Relaxed structures from a DFT study of ZnBr adsorbed on W(110)

They can include metastable forms and reference structures, such as a clean host or a free molecule. Learned potentials proposed many of the starting structures, and made any amorphous part.

A slab (BrW64Zn), relaxed in rev-vdW-DF2 with the first 32 atoms held:
66
Lattice="10.9878 0 0 -3.6626 10.3594 0 0 0 25" pbc="T T F"
W 0 0 6
W 2.747 0 6
W 5.494 0 6
W 8.241 0 6
W -0.916 2.59 6
W 1.831 2.59 6
W 4.578 2.59 6
W 7.325 2.59 6
W -1.831 5.18 6
W 0.916 5.18 6
W 3.663 5.18 6
W 6.41 5.18 6
W -2.747 7.769 6
W 0 7.769 6
W 2.747 7.769 6
W 5.494 7.769 6
W 0.916 1.295 8.243
W 3.663 1.295 8.243
W 6.41 1.295 8.243
W 9.156 1.295 8.243
W 0 3.885 8.243
W 2.747 3.885 8.243
W 5.494 3.885 8.243
W 8.241 3.885 8.243
W -0.916 6.475 8.243
W 1.831 6.475 8.243
W 4.578 6.475 8.243
W 7.325 6.475 8.243
W -1.831 9.064 8.243
W 0.916 9.064 8.243
W 3.663 9.064 8.243
W 6.41 9.064 8.243
W 2.746 0.006 10.483
W 5.5 0.006 10.477
W -0.913 2.587 10.491
W 1.832 2.59 10.486
W 4.578 2.595 10.489
W 7.324 2.591 10.494
W 0.918 5.179 10.489
W 3.647 5.191 10.5
W 6.405 5.179 10.489
W 9.153 5.172 10.477
W 0.01 7.763 10.498
W 2.748 7.768 10.489
W 5.495 7.769 10.486
W 8.235 7.768 10.483
W -3.655 10.354 10.496
W 4.582 10.358 10.491
W -0.012 3.861 12.647
W -0.951 6.417 12.625
W 0.958 9.117 12.625
W 3.681 9.084 12.647
W 0.919 1.283 12.663
W 3.657 1.312 12.652
W 6.418 1.307 12.658
W 9.155 1.296 12.668
W 2.738 3.88 12.653
W 5.492 3.886 12.661
W 8.232 3.872 12.658
W 4.579 6.485 12.653
W 7.307 6.475 12.652
W -1.834 9.066 12.705
W 6.422 9.065 12.663
W 1.839 6.469 12.763
Zn -0.478 8.107 14.764
Br 1.512 6.7 15.42

A slab (BrW64Zn), relaxed in rev-vdW-DF2 with the first 32 atoms held:
66
Lattice="10.9878 0 0 -3.6626 10.3594 0 0 0 25" pbc="T T F"
W 0 0 6
W 2.747 0 6
W 5.494 0 6
W 8.241 0 6
W -0.916 2.59 6
W 1.831 2.59 6
W 4.578 2.59 6
W 7.325 2.59 6
W -1.831 5.18 6
W 0.916 5.18 6
W 3.663 5.18 6
W 6.41 5.18 6
W -2.747 7.769 6
W 0 7.769 6
W 2.747 7.769 6
W 5.494 7.769 6
W 0.916 1.295 8.243
W 3.663 1.295 8.243
W 6.41 1.295 8.243
W 9.156 1.295 8.243
W 0 3.885 8.243
W 2.747 3.885 8.243
W 5.494 3.885 8.243
W 8.241 3.885 8.243
W -0.916 6.475 8.243
W 1.831 6.475 8.243
W 4.578 6.475 8.243
W 7.325 6.475 8.243
W -1.831 9.064 8.243
W 0.916 9.064 8.243
W 3.663 9.064 8.243
W 6.41 9.064 8.243
W 0.003 0.007 10.477
W 2.75 0.001 10.489
W 8.24 0.001 10.49
W -0.917 2.592 10.489
W 1.832 2.589 10.489
W 4.579 2.587 10.489
W 7.326 2.589 10.491
W 0.913 5.18 10.489
W 3.657 5.175 10.477
W 6.411 5.174 10.487
W 9.153 5.182 10.492
W -2.741 7.77 10.487
W 0.001 7.769 10.491
W 2.746 7.77 10.49
W 5.495 7.769 10.491
W 1.835 10.357 10.493
W 0.911 1.29 12.647
W 2.75 3.892 12.647
W 3.663 1.296 12.656
W 6.41 1.294 12.66
W 9.152 1.295 12.66
W 0.003 3.883 12.657
W 5.505 3.882 12.656
W 8.242 3.889 12.66
W -0.919 6.473 12.66
W 1.83 6.48 12.66
W 4.56 6.463 12.658
W 7.324 6.476 12.685
W -1.825 9.056 12.656
W 0.917 9.065 12.66
W 3.668 9.061 12.674
W 6.415 9.086 12.658
Zn 5.867 7.506 14.836
Br 5.565 7.718 17.067

A slab (BrW64Zn), relaxed in rev-vdW-DF2 with the first 32 atoms held:
66
Lattice="10.9878 0 0 -3.6626 10.3594 0 0 0 25" pbc="T T F"
W 0 0 6
W 2.747 0 6
W 5.494 0 6
W 8.241 0 6
W -0.916 2.59 6
W 1.831 2.59 6
W 4.578 2.59 6
W 7.325 2.59 6
W -1.831 5.18 6
W 0.916 5.18 6
W 3.663 5.18 6
W 6.41 5.18 6
W -2.747 7.769 6
W 0 7.769 6
W 2.747 7.769 6
W 5.494 7.769 6
W 0.916 1.295 8.243
W 3.663 1.295 8.243
W 6.41 1.295 8.243
W 9.156 1.295 8.243
W 0 3.885 8.243
W 2.747 3.885 8.243
W 5.494 3.885 8.243
W 8.241 3.885 8.243
W -0.916 6.475 8.243
W 1.831 6.475 8.243
W 4.578 6.475 8.243
W 7.325 6.475 8.243
W -1.831 9.064 8.243
W 0.916 9.064 8.243
W 3.663 9.064 8.243
W 6.41 9.064 8.243
W 0.001 0 10.491
W 2.746 0.001 10.49
W 5.495 -0.001 10.491
W 8.246 0 10.487
W -0.913 2.591 10.489
W 1.835 2.587 10.493
W 4.577 2.591 10.49
W 7.328 2.597 10.476
W -1.831 5.179 10.489
W 0.916 5.177 10.489
W 3.663 5.179 10.491
W 6.408 5.182 10.489
W -0.006 7.764 10.476
W 2.748 7.764 10.487
W 5.49 7.772 10.492
W 8.238 7.77 10.489
W 8.235 3.88 12.646
W -0.913 6.481 12.646
W 0.916 1.296 12.659
W 3.667 1.292 12.675
W 6.416 1.317 12.657
W 9.162 1.287 12.656
W -0.001 3.885 12.656
W 2.746 3.884 12.659
W 5.489 3.885 12.659
W 1.841 6.472 12.656
W 4.579 6.479 12.66
W 7.327 6.473 12.657
W -1.833 9.069 12.659
W 0.897 9.051 12.657
W 3.661 9.066 12.686
W 6.405 9.062 12.66
Zn 2.192 10.104 14.833
Br 1.909 10.304 17.067

A slab (BrW64Zn), relaxed in rev-vdW-DF2 with the first 32 atoms held:
66
Lattice="10.9878 0 0 -3.6626 10.3594 0 0 0 25" pbc="T T F"
W 0 0 6
W 2.747 0 6
W 5.494 0 6
W 8.241 0 6
W -0.916 2.59 6
W 1.831 2.59 6
W 4.578 2.59 6
W 7.325 2.59 6
W -1.831 5.18 6
W 0.916 5.18 6
W 3.663 5.18 6
W 6.41 5.18 6
W -2.747 7.769 6
W 0 7.769 6
W 2.747 7.769 6
W 5.494 7.769 6
W 0.916 1.295 8.243
W 3.663 1.295 8.243
W 6.41 1.295 8.243
W 9.156 1.295 8.243
W 0 3.885 8.243
W 2.747 3.885 8.243
W 5.494 3.885 8.243
W 8.241 3.885 8.243
W -0.916 6.475 8.243
W 1.831 6.475 8.243
W 4.578 6.475 8.243
W 7.325 6.475 8.243
W -1.831 9.064 8.243
W 0.916 9.064 8.243
W 3.663 9.064 8.243
W 6.41 9.064 8.243
W 2.744 -0.001 10.489
W 8.242 -0.001 10.49
W 10.984 0.003 10.493
W -0.914 2.589 10.49
W 1.831 2.59 10.491
W 4.573 2.589 10.487
W 7.325 2.591 10.491
W -1.825 5.185 10.477
W 0.919 5.179 10.489
W 3.667 5.177 10.493
W 6.408 5.185 10.487
W -2.747 7.773 10.489
W 0 7.77 10.489
W 2.749 7.767 10.489
W 5.494 7.77 10.491
W 1.829 10.352 10.476
W -0.918 6.468 12.647
W 0.922 9.07 12.647
W 0.916 1.294 12.66
W 3.658 1.303 12.656
W 6.404 1.273 12.657
W 9.153 1.298 12.675
W 0.002 3.88 12.66
W 2.752 3.887 12.661
W 5.496 3.883 12.686
W 8.26 3.898 12.657
W 1.83 6.476 12.657
W 4.578 6.47 12.661
W 7.316 6.477 12.656
W -1.83 9.064 12.657
W 3.668 9.065 12.66
W 6.411 9.065 12.66
Zn 6.964 2.845 14.833
Br 7.252 2.651 17.067

A slab (BrW64Zn), relaxed in rev-vdW-DF2 with the first 32 atoms held:
66
Lattice="10.9878 0 0 -3.6626 10.3594 0 0 0 25" pbc="T T F"
W 0 0 6
W 2.747 0 6
W 5.494 0 6
W 8.241 0 6
W -0.916 2.59 6
W 1.831 2.59 6
W 4.578 2.59 6
W 7.325 2.59 6
W -1.831 5.18 6
W 0.916 5.18 6
W 3.663 5.18 6
W 6.41 5.18 6
W -2.747 7.769 6
W 0 7.769 6
W 2.747 7.769 6
W 5.494 7.769 6
W 0.916 1.295 8.243
W 3.663 1.295 8.243
W 6.41 1.295 8.243
W 9.156 1.295 8.243
W 0 3.885 8.243
W 2.747 3.885 8.243
W 5.494 3.885 8.243
W 8.241 3.885 8.243
W -0.916 6.475 8.243
W 1.831 6.475 8.243
W 4.578 6.475 8.243
W 7.325 6.475 8.243
W -1.831 9.064 8.243
W 0.916 9.064 8.243
W 3.663 9.064 8.243
W 6.41 9.064 8.243
W 2.766 -0.001 10.486
W 5.494 0.003 10.486
W 8.25 0.004 10.475
W 1.833 2.586 10.491
W 4.578 2.589 10.492
W 7.323 2.592 10.489
W 10.071 2.589 10.484
W 0.91 5.173 10.474
W 3.664 5.176 10.487
W 6.401 5.174 10.485
W 9.146 5.182 10.492
W -0.008 7.775 10.488
W 2.748 7.771 10.479
W 5.506 7.766 10.496
W 8.239 7.771 10.502
W -3.654 10.354 10.499
W 0.917 1.308 12.65
W 9.169 1.303 12.649
W 1.811 6.436 12.647
W 3.688 9.094 12.643
W 3.66 1.286 12.66
W 6.405 1.305 12.652
W -0.003 3.877 12.652
W 2.761 3.867 12.662
W 5.497 3.889 12.658
W 8.244 3.894 12.659
W -0.884 6.445 12.653
W 7.333 6.446 12.689
W 4.553 6.467 12.677
W -1.794 9.064 12.691
W 0.915 9.05 12.691
W 6.368 9.11 12.683
Zn 2.724 7.794 14.692
Br 7.667 8.163 14.78
